Relaxed point defects in N5CaHf3Sm (R3m)

Each is one defect in a periodic cell, named by the atoms that it adds and removes. Nearby atoms may have rearranged, and its site needn't be the most stable one. Unless it was free, the lattice is the bulk crystal's, which may come from another functional.

O in place of one N atom (Ca14Hf42N69OSm14), relaxed in r2SCAN:
140
Lattice="8.2127 2.845 0 1.6425 8.5349 0 1.6425 0.9483 27.6797" pbc="T T T"
N 1.633 2.82 0.001
N 4.957 2.85 0
N 3.268 5.713 0.001
N 6.586 5.668 0.002
N 4.901 8.534 0.003
N 8.226 8.561 0.003
O 8.214 2.846 0.075
Ca 3.287 1.896 1.473
Ca 1.642 4.743 1.472
Ca 4.93 4.743 1.473
Ca 8.214 4.746 1.483
Ca 3.289 7.585 1.484
Ca 6.571 7.588 1.476
Ca 8.211 10.432 1.483
N 1.641 0.947 3.198
N 3.287 3.793 3.206
N 6.575 3.792 3.198
N 1.645 6.642 3.198
N 4.927 6.64 3.201
N 8.214 6.636 3.201
N 6.575 9.484 3.201
Hf 1.644 2.845 4.291
Hf 4.928 2.845 4.291
Hf 3.285 5.689 4.291
Hf 6.569 5.691 4.292
Hf 4.93 8.536 4.292
Hf 8.214 8.533 4.292
Hf 9.856 11.38 4.296
N 3.286 1.896 5.636
N 1.644 4.742 5.636
N 4.93 4.742 5.636
N 8.214 4.742 5.637
N 3.287 7.587 5.638
N 6.571 7.587 5.636
N 8.214 10.432 5.638
Hf 1.645 0.949 6.99
Hf 3.288 3.794 6.989
Hf 6.572 3.794 6.99
Hf 4.93 6.639 6.989
Hf 8.215 6.639 6.989
Hf 6.573 9.484 6.989
Hf 9.858 9.484 6.99
N 1.643 2.846 8.109
N 4.929 2.846 8.11
N 3.286 5.691 8.11
N 6.571 5.691 8.109
N 4.929 8.536 8.109
N 8.214 8.535 8.109
N 9.857 11.381 8.109
Sm 3.287 1.898 9.785
Sm 1.645 4.742 9.785
Sm 4.93 4.743 9.785
Sm 8.215 4.742 9.785
Sm 3.287 7.587 9.785
Sm 6.572 7.588 9.786
Sm 8.215 10.432 9.786
N 1.645 0.949 11.464
N 3.288 3.794 11.465
N 6.573 3.795 11.465
N 4.93 6.639 11.465
N 8.215 6.639 11.465
N 6.573 9.484 11.465
N 9.858 9.484 11.465
Hf 1.644 2.846 12.591
Hf 4.929 2.846 12.591
Hf 3.287 5.691 12.591
Hf 6.573 5.691 12.591
Hf 4.929 8.536 12.592
Hf 8.215 8.536 12.591
Hf 9.857 11.381 12.592
N 3.288 1.899 13.937
N 4.93 4.743 13.937
N 8.215 4.743 13.937
N 3.288 7.587 13.937
N 6.572 7.588 13.936
N 9.858 7.588 13.936
N 8.215 10.433 13.936
Hf 1.645 0.95 15.267
Hf 3.287 3.795 15.268
Hf 6.574 3.795 15.268
Hf 4.931 6.641 15.268
Hf 8.215 6.64 15.267
Hf 6.573 9.485 15.267
Hf 9.858 9.485 15.267
N 1.645 2.847 16.398
N 4.929 2.847 16.398
N 3.287 5.691 16.398
N 6.572 5.691 16.398
N 4.93 8.536 16.398
N 8.214 8.537 16.398
N 9.857 11.381 16.398
Ca 3.287 1.898 18.021
Ca 4.93 4.743 18.022
Ca 8.215 4.743 18.021
Ca 3.287 7.588 18.021
Ca 6.573 7.589 18.022
Ca 9.856 7.587 18.021
Ca 8.216 10.432 18.022
N 1.645 0.949 19.61
N 3.288 3.796 19.611
N 6.571 3.793 19.61
N 4.931 6.639 19.611
N 8.213 6.637 19.607
N 6.571 9.488 19.608
N 9.861 9.483 19.608
Hf 1.645 2.846 20.757
Hf 4.93 2.842 20.758
Hf 3.282 5.692 20.757
Hf 6.576 5.693 20.758
Hf 4.928 8.534 20.757
Hf 8.214 8.536 20.765
Hf 9.856 11.384 20.757
N 3.289 1.901 22.08
N 4.928 4.743 22.081
N 8.21 4.742 22.08
N 3.289 7.583 22.08
N 6.569 7.585 22.078
N 9.862 7.587 22.078
N 8.212 10.436 22.078
Hf 1.644 0.951 23.402
Hf 3.278 3.805 23.412
Hf 6.569 3.782 23.411
Hf 4.943 6.642 23.412
Hf 8.221 6.638 23.404
Hf 6.569 9.478 23.405
Hf 9.853 9.49 23.404
N 8.213 8.537 24.55
N 4.918 2.843 24.574
N 3.288 5.701 24.575
N 6.578 5.685 24.576
N 9.858 5.696 24.563
N 4.932 8.533 24.563
N 9.852 11.38 24.563
Sm 3.289 1.897 26.265
Sm 4.929 4.743 26.311
Sm 8.213 4.745 26.263
Sm 3.285 7.585 26.263
Sm 6.574 7.584 26.308
Sm 9.859 7.591 26.307
Sm 8.21 10.432 26.308
